Relaxed point defects in Ag4TeSO4 (P213)

Each is one defect in a periodic cell, named by the atoms that it adds and removes. Nearby atoms may have rearranged, and its site needn't be the most stable one. Unless it was free, the lattice is the bulk crystal's, which may come from another functional.

One O vacancy (Ag32O31S8Te8, charge +1, atomic moments summing to 0.8 μB), loosely relaxed in r2SCAN:
79
Lattice="8.7415 8.7415 0 8.7415 0 -8.7415 0 8.7415 -8.7415" pbc="T T T"
O 15.075 15.507 -15.522
O 12.862 12.933 -15.056
Ag 8.96 9.605 -14.948
S 11.986 11.977 -14.263
Ag 14.922 13.295 -13.987
O 12.936 11.185 -13.382
Ag 7.862 6.909 -13.321
O 11.176 12.85 -13.321
O 6.83 9.056 -12.98
Ag 8.811 13.038 -13.037
Ag 12.222 14.914 -12.924
O 8.62 10.664 -12.807
Ag 10.577 8.5 -12.219
S 7.646 9.851 -12.017
Te 5.885 5.898 -11.583
Ag 13.306 12.229 -11.305
O 8.423 8.898 -11.176
O 6.796 10.709 -11.194
O 15.52 10.726 -11.155
O 9.053 4.489 -10.655
O 10.695 6.287 -10.696
O 9.077 13.246 -10.672
O 10.709 15.052 -10.716
Ag 4.15 7.866 -10.57
Ag 12.896 7.866 -10.548
Te 11.578 10.278 -10.274
S 9.866 14.216 -9.862
S 9.843 5.461 -9.844
Ag 6.909 4.179 -9.594
Ag 6.933 12.913 -9.6
O 8.878 6.3 -9.076
O 8.905 15.048 -9.081
Ag 5.282 10.573 -8.997
Ag 14.006 10.557 -8.962
O 10.657 4.682 -8.864
O 10.687 13.438 -8.892
Ag 8.673 8.655 -8.814
Ag 4.278 4.432 -8.67
Ag 13.026 4.45 -8.692
O 6.294 8.417 -8.592
O 15.046 8.415 -8.568
Ag 9.597 2.532 -8.53
Ag 9.606 11.288 -8.542
O 4.496 6.822 -8.422
O 13.263 6.803 -8.406
Ag 2.526 8.958 -7.866
Ag 11.3 8.98 -7.849
S 5.462 7.639 -7.631
S 14.225 7.617 -7.613
Te 7.193 2.827 -7.168
Te 7.202 11.555 -7.192
Ag 8.486 5.265 -6.92
Ag 8.519 13.994 -6.943
O 6.298 6.79 -6.783
O 4.676 8.606 -6.809
O 13.44 8.57 -6.778
O 4.046 4.231 -6.3
O 11.159 11.164 -6.34
Ag 8.961 9.622 -6.179
Te 1.554 7.196 -5.897
Te 10.281 7.203 -5.922
S 3.261 3.257 -5.486
Ag 6.171 4.614 -5.214
O 4.225 2.427 -4.707
Ag 7.873 6.933 -4.581
Ag 4.431 0.07 -4.452
O 2.438 4.035 -4.515
Ag 4.464 8.805 -4.44
Ag 0.085 4.297 -4.316
O 6.816 9.096 -4.222
Ag 3.528 6.169 -4.14
O 8.593 10.71 -4.038
Ag 10.547 8.531 -3.49
S 7.629 9.885 -3.256
Te 5.945 5.952 -2.789
Ag 4.619 3.52 -2.578
O 8.419 8.928 -2.428
Te 2.85 1.556 -1.526
Ag 8.651 8.653 -0.088

One interstitial Ag atom (Ag33O32S8Te8, charge +1), loosely relaxed in r2SCAN:
81
Lattice="8.7415 8.7415 0 8.7415 0 -8.7415 0 8.7415 -8.7415" pbc="T T T"
O 15.12 15.538 -15.524
O 12.763 12.924 -15.098
O 11.151 11.104 -15.043
Ag 8.94 9.575 -14.947
S 12.006 11.95 -14.219
Ag 14.916 13.376 -13.958
O 13.024 11.169 -13.477
Ag 7.902 6.909 -13.319
O 11.205 12.745 -13.25
Ag 8.814 13.019 -13.069
O 6.83 9.077 -13.007
O 8.64 10.656 -12.784
Ag 12.181 14.954 -12.827
Ag 10.58 8.552 -12.282
S 7.656 9.835 -12.026
Te 5.921 5.936 -11.554
Ag 13.328 12.247 -11.292
O 8.408 8.857 -11.195
O 6.809 10.688 -11.186
O 15.509 10.716 -11.158
O 10.656 6.328 -10.774
O 9.09 4.459 -10.688
O 9.15 13.248 -10.724
O 10.735 15.093 -10.71
Ag 12.853 7.879 -10.558
Ag 4.23 7.921 -10.51
Te 11.56 10.275 -10.26
S 9.839 5.479 -9.916
S 9.885 14.24 -9.88
Ag 7.052 12.851 -9.689
Ag 6.921 4.153 -9.599
O 8.877 6.285 -9.117
O 8.877 15.049 -9.139
Ag 5.378 10.427 -9.043
Ag 13.999 10.559 -8.968
O 10.725 4.725 -8.95
O 10.689 13.478 -8.886
Ag 8.701 8.676 -8.838
Ag 4.444 13.011 -8.841
Ag 4.295 4.43 -8.666
O 6.361 8.332 -8.58
O 15.044 8.377 -8.636
Ag 9.547 11.345 -8.601
Ag 9.576 2.556 -8.504
O 13.294 6.748 -8.386
O 4.529 6.78 -8.392
Ag 2.573 8.938 -7.847
Ag 11.267 9.021 -7.781
S 5.509 7.581 -7.609
S 14.264 7.623 -7.626
Te 7.191 2.823 -7.169
Te 7.101 11.659 -7.22
Ag 11.455 5.983 -7.113
Ag 8.541 13.999 -6.952
Ag 8.473 5.309 -6.904
O 6.338 6.722 -6.764
O 4.754 8.567 -6.792
O 13.47 8.58 -6.812
O 11.13 11.175 -6.39
O 4.012 4.249 -6.315
Ag 8.831 9.836 -6.263
Te 1.564 7.173 -5.936
Te 10.013 7.49 -5.613
S 3.241 3.248 -5.524
Ag 6.145 4.523 -5.185
O 4.227 2.39 -4.799
O 2.432 3.985 -4.515
Ag 7.644 6.849 -4.472
Ag 4.466 0.05 -4.431
Ag 4.464 8.792 -4.448
Ag 0.078 4.288 -4.331
Ag 3.499 6.165 -4.184
O 6.805 9.087 -4.222
O 8.594 10.69 -4.025
Ag 10.643 8.667 -3.258
S 7.621 9.869 -3.249
Ag 4.673 3.402 -2.703
Te 5.833 5.888 -2.725
O 8.394 8.906 -2.417
Te 2.885 1.64 -1.432
Ag 8.688 8.653 -0.08

One interstitial Ag atom (Ag33O32S8Te8, charge -1), loosely relaxed in r2SCAN:
81
Lattice="8.7415 8.7415 0 8.7415 0 -8.7415 0 8.7415 -8.7415" pbc="T T T"
O 15.012 15.357 -15.584
Ag 8.922 9.587 -15.017
O 10.984 11.177 -14.933
O 12.401 13.125 -14.665
S 11.746 11.962 -13.965
Ag 14.997 13.476 -13.776
O 12.843 11.149 -13.369
Ag 8.074 6.828 -13.162
O 6.84 8.978 -13.025
O 10.904 12.522 -12.896
Ag 8.576 13.064 -12.931
Ag 12.349 14.872 -12.888
O 8.614 10.601 -12.793
Ag 10.707 8.613 -12.254
S 7.684 9.717 -12.051
Te 5.933 6.031 -11.384
O 8.478 8.731 -11.265
Ag 13.421 12.296 -11.32
O 6.852 10.509 -11.14
O 15.447 10.728 -11.129
O 8.992 4.542 -10.782
O 10.616 6.356 -10.821
O 10.537 14.926 -10.824
Ag 12.993 7.976 -10.587
Ag 3.972 7.834 -10.54
O 8.914 13.139 -10.545
Te 11.583 10.354 -10.269
S 9.788 5.505 -9.965
S 9.751 14.166 -9.853
Ag 6.93 4.167 -9.521
Ag 4.959 10.603 -9.524
Ag 6.886 12.609 -9.393
O 8.837 6.311 -9.153
O 8.843 15.046 -9.075
O 10.649 4.723 -9.033
Ag 13.992 10.544 -8.929
O 10.656 13.466 -8.896
Ag 8.654 8.685 -8.809
Ag 4.274 4.511 -8.726
O 6.295 8.565 -8.723
Ag 9.528 2.618 -8.528
O 15.117 8.357 -8.546
Ag 9.693 11.26 -8.481
O 4.55 6.915 -8.375
O 13.195 6.897 -8.437
Ag 11.337 8.837 -7.982
Ag 2.612 9.055 -7.918
S 5.54 7.801 -7.7
S 14.244 7.589 -7.619
Ag 5.079 12.193 -7.372
Te 7.123 2.812 -7.119
Ag 8.619 5.119 -6.95
O 6.459 6.988 -6.895
O 4.79 8.768 -6.854
Ag 8.667 14.151 -6.841
O 13.542 8.557 -6.733
Te 7.65 11.626 -6.683
O 4.028 4.226 -6.364
O 11.238 11.092 -6.313
Te 10.439 7.012 -6.054
Ag 9.222 9.47 -6.058
Te 1.675 7.303 -5.912
S 3.345 3.218 -5.502
Ag 6.144 4.897 -5.47
O 4.38 2.399 -4.807
Ag 7.961 7.091 -4.818
O 2.566 3.957 -4.476
Ag 4.59 8.71 -4.499
Ag 4.405 0.06 -4.397
O 6.829 9.391 -4.416
Ag 8.929 12.846 -4.372
Ag 3.569 6.145 -4.134
O 8.767 10.583 -3.665
Ag 10.41 8.278 -3.588
S 7.559 9.862 -3.212
Ag 5.33 3.549 -3.011
Te 6.079 6.202 -2.998
O 7.996 8.672 -2.446
Te 2.448 1.379 -1.705
Ag 4.237 4.709 -0.82
Ag 8.792 8.695 -0.232

One interstitial Te atom (Ag32O32S8Te9, charge +2), loosely relaxed in r2SCAN:
81
Lattice="8.7415 8.7415 0 8.7415 0 -8.7415 0 8.7415 -8.7415" pbc="T T T"
O 15.062 15.524 -15.567
O 10.719 11.699 -15.157
O 12.539 13.324 -15.068
Ag 8.972 9.589 -14.899
S 11.661 12.405 -14.314
Ag 14.827 13.504 -13.94
O 12.593 11.383 -13.638
Ag 8.008 6.941 -13.244
O 11.016 13.105 -13.195
Ag 12.313 15.12 -12.97
O 6.927 9.076 -12.911
Ag 8.626 13.042 -12.822
O 8.709 10.685 -12.713
Ag 10.787 8.793 -12.443
Ag 13.6 8.564 -11.904
S 7.759 9.835 -11.931
Te 5.933 6.032 -11.521
Ag 13.442 12.305 -11.397
O 8.572 8.851 -11.164
O 15.631 10.699 -11.157
O 6.916 10.643 -11.049
O 10.6 6.155 -10.903
O 8.986 4.364 -10.741
Ag 4.078 7.937 -10.62
O 10.629 14.967 -10.64
O 9.063 13.092 -10.488
Te 11.581 10.48 -10.33
S 9.783 5.353 -9.969
Ag 11.841 7.801 -9.922
S 9.793 14.179 -9.752
Ag 6.868 4.173 -9.551
Ag 6.894 12.685 -9.529
O 8.861 6.22 -9.203
O 8.757 15.018 -9.08
O 10.647 4.624 -9.006
Ag 14.015 10.551 -9.037
Ag 8.896 8.543 -8.854
Ag 12.99 4.45 -8.759
Ag 5.088 10.5 -8.777
Ag 9.472 2.475 -8.698
O 14.988 8.334 -8.695
Ag 12.906 13.144 -8.744
O 10.583 13.498 -8.683
Ag 8.628 17.333 -8.715
O 6.368 8.325 -8.634
Ag 9.435 11.318 -8.516
O 13.198 6.747 -8.37
O 4.325 7.053 -8.368
S 5.682 7.273 -7.86
Ag 2.593 9.09 -7.869
O 6.425 6.033 -7.774
S 14.195 7.609 -7.676
Ag 11.387 9.374 -7.687
Te 7.161 2.685 -7.18
Ag 8.317 14.139 -6.951
Ag 8.653 5.07 -6.87
Te 6.976 11.509 -6.938
O 13.471 8.599 -6.835
O 4.027 4.314 -6.363
O 5.595 7.774 -6.407
O 11.083 11.288 -6.348
Ag 8.805 9.565 -6.237
Te 10.275 7.285 -6.095
Te 1.659 7.237 -5.921
Te 4.593 9.567 -5.856
S 3.233 3.375 -5.525
Ag 6.181 4.588 -5.312
O 4.191 2.527 -4.759
Ag 7.901 6.885 -4.743
O 2.426 4.168 -4.56
Ag 4.576 0.208 -4.458
Ag 8.794 13.017 -4.385
O 7.031 8.979 -4.097
Ag 3.576 6.195 -4.027
O 8.728 10.683 -4.032
Ag 10.624 8.561 -3.641
S 7.82 9.868 -3.18
Te 6.044 5.866 -2.83
Ag 4.69 3.451 -2.594
O 8.643 9 -2.308
Te 2.843 1.612 -1.624

One interstitial Te atom (Ag32O32S8Te9, charge +4), loosely relaxed in r2SCAN:
81
Lattice="8.7415 8.7415 0 8.7415 0 -8.7415 0 8.7415 -8.7415" pbc="T T T"
Ag 13.146 13.252 -17.369
Te 9.097 9.1 -17.111
O 15.016 15.534 -15.437
O 11.147 11.131 -15.099
O 12.747 12.97 -15.072
Te 10.143 7.328 -14.622
Ag 8.907 9.884 -14.59
S 11.996 11.988 -14.243
Ag 14.901 13.282 -13.951
O 12.977 11.166 -13.487
Ag 7.706 6.993 -13.383
O 11.164 12.742 -13.269
Ag 8.874 13.162 -12.964
Ag 12.285 14.903 -12.969
O 6.757 9.159 -12.894
O 8.503 10.802 -12.647
Ag 10.555 8.707 -12.227
S 7.568 9.893 -11.884
Te 5.923 5.948 -11.572
Ag 13.263 12.314 -11.312
O 15.539 10.838 -11.224
O 8.393 8.927 -11.128
O 6.721 10.696 -11.005
O 10.663 6.497 -10.78
O 9.114 4.614 -10.749
O 10.827 14.982 -10.692
O 9.176 13.203 -10.585
Ag 4.119 7.718 -10.486
Ag 12.909 7.87 -10.527
Te 11.606 10.321 -10.256
Te 2.85 10.15 -10.161
S 9.868 5.61 -9.933
Ag 6.988 4.161 -9.764
S 10.002 14.163 -9.808
Ag 6.971 12.894 -9.61
O 8.907 6.358 -9.093
Ag 14.055 10.514 -9.072
O 10.78 4.834 -9.017
O 9.063 15.055 -9.024
Ag 8.696 8.703 -8.77
Ag 5.273 10.549 -8.823
O 10.805 13.426 -8.807
Ag 9.845 2.9 -8.585
Ag 4.397 4.367 -8.622
O 6.349 8.361 -8.58
O 15.058 8.452 -8.465
Ag 9.631 11.312 -8.481
O 4.591 6.721 -8.346
O 13.218 6.884 -8.325
Ag 11.314 9.004 -7.836
S 5.601 7.534 -7.609
Ag 2.901 8.878 -7.645
S 14.18 7.669 -7.511
Te 7.296 2.864 -7.349
Te 7.209 11.565 -7.141
Ag 8.454 14.006 -6.979
Ag 8.666 5.259 -6.932
O 6.481 6.686 -6.809
O 4.837 8.467 -6.7
O 13.447 8.665 -6.699
O 4.237 4.063 -6.256
O 11.17 11.191 -6.299
Ag 9.034 9.658 -6.156
Te 10.304 7.218 -5.883
S 3.266 3.276 -5.441
Ag 6.316 4.551 -5.397
O 2.435 4.236 -4.654
Ag 7.845 6.971 -4.57
O 4.035 2.427 -4.483
Ag 4.413 0.064 -4.356
Ag 0.071 4.385 -4.357
Ag 4.516 8.868 -4.351
O 6.89 9.175 -4.251
Ag 3.306 6.321 -4.156
O 8.689 10.781 -4.024
Ag 10.523 8.447 -3.446
S 7.673 9.993 -3.29
Te 5.728 5.741 -2.998
Ag 4.57 3.322 -2.437
O 8.436 9.046 -2.39
Ag 7.271 7.217 -1.489

One interstitial Te atom (Ag32O32S8Te9, charge -2), loosely relaxed in r2SCAN:
81
Lattice="8.7415 8.7415 0 8.7415 0 -8.7415 0 8.7415 -8.7415" pbc="T T T"
Ag 13.1 13.117 -17.387
O 14.905 15.487 -15.388
O 11.396 11.163 -15.014
O 12.912 13.05 -14.97
Ag 9.23 9.433 -14.795
S 12.199 12.032 -14.148
Ag 15.119 13.243 -13.963
Ag 7.878 7.02 -13.516
O 13.199 11.227 -13.411
Ag 8.945 13.052 -13.256
Ag 13.094 8.802 -13.179
O 11.346 12.751 -13.164
O 6.87 9.219 -13.067
Ag 12.401 15.06 -13.032
Ag 8.962 4.515 -12.916
Ag 4.52 9.08 -12.894
O 8.737 10.726 -12.848
Ag 10.52 8.434 -12.231
S 7.701 9.972 -12.091
Te 6.064 5.929 -11.615
O 15.479 10.657 -11.324
O 6.879 10.891 -11.309
O 8.381 8.989 -11.207
Ag 13.335 12.364 -11.183
O 9.248 13.131 -10.756
O 10.871 14.936 -10.764
O 9.229 4.43 -10.578
O 10.762 6.309 -10.638
Ag 4.205 7.713 -10.544
Ag 12.863 7.888 -10.456
Te 11.571 10.262 -10.385
S 10.112 14.015 -9.926
S 9.914 5.473 -9.781
Ag 7.022 4.149 -9.641
Ag 7.026 12.863 -9.635
O 8.866 6.319 -9.144
Ag 14.077 10.528 -9.123
Ag 5.361 10.552 -9.097
O 11.013 13.175 -9.089
O 9.237 14.762 -8.975
Ag 8.667 8.663 -8.873
Te 8.86 1.023 -8.731
O 10.738 4.828 -8.736
O 6.308 8.379 -8.557
Ag 9.661 11.242 -8.561
Ag 4.545 4.402 -8.386
O 14.663 8.396 -8.396
O 4.499 6.812 -8.296
O 12.985 6.711 -8.136
Ag 2.517 8.76 -8.015
Ag 11.278 8.954 -7.926
S 5.42 7.723 -7.563
Ag 9.543 3.322 -7.362
S 13.951 7.561 -7.394
Te 7.23 11.506 -7.266
Te 6.729 3.191 -7.038
Ag 8.103 5.593 -6.923
O 4.605 8.754 -6.878
Ag 8.693 13.798 -6.879
O 6.209 6.987 -6.577
O 13.197 8.476 -6.504
Ag 8.986 9.55 -6.258
O 3.56 4.394 -6.217
O 11.11 11.035 -6.197
Te 10.236 7.097 -5.972
Te 1.701 6.941 -5.808
S 3.175 3.228 -5.41
Ag 6.052 4.764 -4.962
O 4.406 2.564 -4.918
O 6.65 9.261 -4.572
Ag 7.94 6.9 -4.387
O 8.441 10.862 -4.292
O 2.433 3.708 -4.221
Ag 3.527 6.07 -3.959
Ag 10.615 8.58 -3.666
S 7.518 9.942 -3.585
O 8.363 8.877 -2.957
Ag 4.614 3.551 -2.571
Te 5.965 6.051 -2.589
Te 3.024 1.441 -1.719
Ag 7.676 7.526 -1.012

One interstitial Te atom (Ag32O32S8Te9, charge +1, atomic moments summing to 0.7 μB), loosely relaxed in r2SCAN:
81
Lattice="8.7415 8.7415 0 8.7415 0 -8.7415 0 8.7415 -8.7415" pbc="T T T"
O 15.085 15.501 -15.581
O 10.695 11.698 -15.119
O 12.539 13.294 -15.04
Ag 8.975 9.604 -14.873
S 11.652 12.388 -14.277
Ag 14.851 13.484 -13.988
O 12.552 11.361 -13.59
Ag 7.947 6.951 -13.252
O 11.007 13.119 -13.175
Ag 12.307 15.127 -12.992
O 6.879 9.096 -12.901
Ag 8.614 13.036 -12.866
O 8.675 10.683 -12.672
Ag 10.688 8.7 -12.386
Ag 13.556 8.584 -11.914
S 7.703 9.844 -11.908
Te 5.917 5.978 -11.551
Ag 13.459 12.253 -11.411
O 8.484 8.851 -11.123
O 15.621 10.701 -11.149
O 6.857 10.666 -11.044
O 10.627 6.105 -10.886
O 8.991 4.34 -10.701
O 10.648 15.057 -10.686
Ag 4.107 7.921 -10.619
O 9.133 13.141 -10.57
Te 11.585 10.448 -10.333
S 9.8 5.331 -9.941
Ag 11.848 7.769 -9.907
S 9.83 14.23 -9.813
Ag 6.872 4.146 -9.557
Ag 6.902 12.843 -9.612
O 8.888 6.22 -9.189
O 8.771 15.028 -9.131
O 10.655 4.605 -8.969
Ag 14.008 10.535 -9.007
Ag 8.875 8.559 -8.814
Ag 5.171 10.492 -8.825
Ag 12.928 13.141 -8.761
O 10.64 13.561 -8.755
Ag 9.486 2.453 -8.677
Ag 13.016 4.405 -8.692
O 14.993 8.324 -8.691
Ag 8.642 17.315 -8.681
O 6.371 8.299 -8.599
Ag 9.477 11.341 -8.614
O 13.209 6.728 -8.365
O 4.317 7.044 -8.366
O 6.404 5.99 -7.796
S 5.672 7.243 -7.84
Ag 2.61 9.082 -7.842
S 14.21 7.589 -7.671
Ag 11.394 9.374 -7.69
Te 7.168 2.686 -7.167
Te 7.113 11.647 -7.115
Ag 8.644 5.087 -6.876
Ag 8.466 14.089 -6.934
O 13.484 8.577 -6.826
O 4.007 4.338 -6.364
O 5.578 7.691 -6.383
O 11.107 11.278 -6.343
Ag 8.828 9.653 -6.24
Te 10.252 7.311 -6.081
Te 1.557 7.203 -5.944
Te 4.562 9.505 -5.8
S 3.244 3.376 -5.521
Ag 6.168 4.6 -5.327
O 4.233 2.546 -4.774
Ag 7.882 6.886 -4.746
Ag 4.536 0.226 -4.454
O 2.435 4.141 -4.541
Ag 8.792 13.042 -4.355
Ag 3.539 6.228 -4.105
O 7.041 8.974 -4.08
O 8.721 10.695 -4.02
Ag 10.614 8.567 -3.618
S 7.817 9.871 -3.171
Te 6 5.908 -2.867
Ag 4.648 3.499 -2.577
O 8.644 9.023 -2.282
Te 2.86 1.605 -1.607

One interstitial Te atom (Ag32O32S8Te9, charge +3, atomic moments summing to 0.7 μB), loosely relaxed in r2SCAN:
81
Lattice="8.7415 8.7415 0 8.7415 0 -8.7415 0 8.7415 -8.7415" pbc="T T T"
Te 8.934 8.962 -16.949
O 14.994 15.543 -15.486
O 11.17 11.163 -15.089
O 12.763 13.001 -15.053
Ag 9.076 9.962 -14.503
S 12.022 12.01 -14.229
Ag 14.913 13.334 -13.939
O 13.008 11.182 -13.485
Ag 7.762 7.002 -13.361
O 11.192 12.749 -13.239
Ag 4.465 8.837 -13.083
Ag 8.89 13.186 -12.984
Ag 12.285 14.941 -12.952
O 6.811 9.188 -12.903
O 8.556 10.826 -12.57
Ag 10.563 8.645 -12.218
S 7.604 9.898 -11.863
Te 5.927 5.976 -11.554
Ag 13.272 12.325 -11.312
O 15.544 10.83 -11.235
O 8.41 8.901 -11.119
O 6.748 10.677 -10.975
O 9.091 4.583 -10.759
O 10.684 6.424 -10.754
O 10.827 14.977 -10.693
O 9.192 13.182 -10.605
Ag 4.125 7.775 -10.495
Ag 12.89 7.854 -10.524
Te 11.583 10.312 -10.277
S 9.857 5.55 -9.923
S 10.011 14.141 -9.821
Ag 6.985 4.174 -9.728
Ag 6.977 12.911 -9.582
O 8.898 6.327 -9.102
Ag 14.026 10.559 -9.095
O 10.72 4.749 -8.992
O 9.058 15.01 -9.026
Ag 8.681 8.674 -8.765
Ag 5.309 10.579 -8.83
O 10.816 13.403 -8.824
Ag 9.754 2.761 -8.606
Ag 4.409 4.413 -8.642
Ag 13.1 4.469 -8.644
O 6.335 8.389 -8.571
O 14.888 8.436 -8.539
Ag 9.612 11.299 -8.49
O 4.567 6.762 -8.345
O 13.115 6.823 -8.294
Ag 11.282 8.997 -7.851
Ag 2.82 8.901 -7.695
S 5.567 7.578 -7.6
S 14.094 7.641 -7.531
Te 7.26 2.824 -7.329
Te 7.216 11.58 -7.112
Ag 8.453 14.021 -6.956
Ag 8.64 5.247 -6.948
O 6.442 6.734 -6.789
O 4.794 8.521 -6.717
O 13.375 8.627 -6.695
O 4.225 4.134 -6.298
O 11.207 11.2 -6.345
Ag 9.019 9.649 -6.166
Te 10.278 7.214 -5.868
Te 1.472 7.262 -5.867
S 3.3 3.287 -5.485
Ag 6.32 4.563 -5.401
O 2.457 4.196 -4.652
O 4.13 2.446 -4.576
Ag 7.834 6.979 -4.585
Ag 0.091 4.377 -4.361
Ag 4.514 8.864 -4.352
O 6.883 9.187 -4.28
Ag 3.357 6.276 -4.131
O 8.692 10.78 -4.039
Ag 10.572 8.53 -3.452
S 7.677 9.988 -3.307
Te 5.78 5.757 -2.989
Ag 4.62 3.346 -2.477
O 8.441 9.035 -2.428
Te 2.929 1.484 -1.456
Ag 7.301 7.247 -1.466

One interstitial Te atom (Ag32O32S8Te9, charge -1, atomic moments summing to 0.7 μB), loosely relaxed in r2SCAN:
81
Lattice="8.7415 8.7415 0 8.7415 0 -8.7415 0 8.7415 -8.7415" pbc="T T T"
Ag 13.102 13.127 -17.364
O 14.918 15.504 -15.384
O 11.415 11.142 -15.001
O 12.917 13.044 -14.958
Ag 9.264 9.397 -14.831
S 12.219 12.016 -14.136
Ag 15.133 13.248 -13.968
Ag 7.907 7.001 -13.493
O 13.224 11.215 -13.405
Ag 13.098 8.803 -13.167
Ag 8.965 13.066 -13.22
O 6.866 9.191 -13.092
O 11.359 12.728 -13.15
Ag 12.388 15.029 -13.032
Ag 8.991 4.484 -12.913
Ag 4.517 9.035 -12.934
O 8.717 10.717 -12.889
Ag 10.499 8.391 -12.24
S 7.687 9.961 -12.121
Te 6.061 5.937 -11.63
O 15.488 10.644 -11.308
O 6.86 10.881 -11.341
O 8.375 8.993 -11.224
Ag 13.321 12.376 -11.187
O 9.21 13.17 -10.75
O 10.828 14.975 -10.745
O 9.209 4.434 -10.569
O 10.757 6.308 -10.642
Ag 4.216 7.719 -10.553
Ag 12.848 7.887 -10.456
Te 11.526 10.268 -10.412
S 10.063 14.055 -9.909
S 9.909 5.476 -9.78
Ag 6.983 4.201 -9.637
Ag 7.022 12.838 -9.614
Ag 13.983 10.52 -9.152
O 8.865 6.327 -9.132
Ag 5.323 10.523 -9.098
O 10.952 13.217 -9.06
O 9.177 14.804 -8.97
Ag 8.655 8.669 -8.885
Te 8.912 1.24 -8.747
O 10.738 4.832 -8.737
Ag 9.629 11.253 -8.573
O 6.293 8.35 -8.537
Ag 4.499 4.391 -8.399
O 14.714 8.446 -8.37
O 4.465 6.798 -8.318
O 13.041 6.734 -8.182
Ag 2.548 8.875 -8.017
Ag 11.282 8.973 -7.943
S 5.387 7.689 -7.563
S 13.98 7.584 -7.403
Te 7.205 11.473 -7.258
Ag 9.581 3.407 -7.229
Te 6.739 3.103 -7.116
Ag 8.024 5.6 -6.955
O 4.58 8.721 -6.865
Ag 8.681 13.766 -6.881
O 6.153 6.93 -6.573
O 13.192 8.486 -6.528
Ag 9.013 9.546 -6.259
O 3.647 4.408 -6.186
O 11.151 11.062 -6.198
Te 10.223 7.06 -5.999
Te 1.704 6.9 -5.818
S 3.225 3.231 -5.397
Ag 6.106 4.661 -4.965
O 4.456 2.554 -4.894
O 6.67 9.221 -4.539
Ag 7.922 6.908 -4.424
O 8.459 10.833 -4.281
O 2.488 3.723 -4.202
Ag 3.566 6.086 -3.981
Ag 10.614 8.509 -3.689
S 7.534 9.926 -3.561
O 8.386 8.869 -2.917
Te 5.987 6.033 -2.575
Ag 4.613 3.549 -2.549
Te 2.991 1.427 -1.778
Ag 7.726 7.666 -0.952

One interstitial S atom (Ag32O32S9Te8, charge +2), loosely relaxed in r2SCAN:
81
Lattice="8.7415 8.7415 0 8.7415 0 -8.7415 0 8.7415 -8.7415" pbc="T T T"
O 15.024 15.405 -15.575
O 11.249 11.323 -15.124
Ag 9.071 9.695 -14.991
O 12.742 13.218 -14.778
S 12.01 12.076 -14.128
Ag 14.933 13.492 -13.839
O 13.039 11.222 -13.466
Ag 8.049 6.946 -13.136
O 11.137 12.659 -13.078
Ag 8.839 13.083 -13.104
Ag 4.559 8.873 -12.977
O 6.945 9.122 -13.007
Ag 12.372 14.974 -13.035
O 8.764 10.706 -12.816
Ag 10.638 8.575 -12.195
S 7.769 9.915 -12.058
Te 5.941 6.058 -11.44
O 6.903 10.819 -11.275
Ag 13.411 12.315 -11.306
O 8.484 8.974 -11.154
O 15.458 10.671 -11.213
O 10.613 6.347 -10.79
O 9.062 4.458 -10.714
O 10.578 14.965 -10.749
Ag 13.02 7.928 -10.616
O 8.914 13.25 -10.623
Ag 3.699 7.548 -10.487
Te 11.652 10.319 -10.263
Ag 5.216 9.741 -10.063
S 9.79 5.501 -9.933
S 9.761 14.196 -9.815
Ag 7.079 12.687 -9.643
Ag 6.92 4.179 -9.547
O 8.776 6.296 -9.189
Ag 14.05 10.567 -8.967
O 8.851 15.066 -9.03
O 10.634 4.783 -8.924
O 10.597 13.404 -8.88
Ag 8.729 8.624 -8.779
O 6.395 8.238 -8.671
Ag 4.277 4.422 -8.638
Ag 12.868 4.709 -8.562
Ag 9.568 2.659 -8.509
O 15.096 8.427 -8.506
O 13.179 6.973 -8.389
Ag 9.745 11.224 -8.446
O 4.485 6.784 -8.328
S 5.493 11.53 -8.271
Ag 2.668 9.121 -7.953
Ag 11.37 8.866 -7.892
S 5.509 7.622 -7.64
S 14.24 7.659 -7.566
Te 7.146 2.797 -7.127
Ag 8.397 5.235 -7.004
O 4.8 8.711 -6.912
Te 7.502 11.736 -6.867
Ag 8.523 14.304 -6.821
O 6.305 6.81 -6.717
O 13.54 8.59 -6.651
O 3.989 4.237 -6.282
O 11.082 11.18 -6.259
Ag 9.057 9.493 -6.133
Te 10.289 7.05 -6.017
Te 1.688 7.331 -5.91
S 3.218 3.283 -5.44
Ag 6.153 4.574 -5.195
O 4.185 2.464 -4.659
Ag 7.833 6.93 -4.635
Ag 4.401 8.842 -4.572
O 2.409 4.083 -4.466
Ag 0.073 4.246 -4.308
O 6.747 9.044 -4.293
Ag 3.546 6.187 -4.124
O 8.551 10.621 -4.068
Ag 10.505 8.469 -3.679
S 7.555 9.806 -3.294
Te 5.934 5.866 -2.774
Ag 4.365 3.582 -2.453
O 8.299 8.822 -2.469
Te 2.567 1.517 -1.718
Ag 8.722 8.751 -0.133
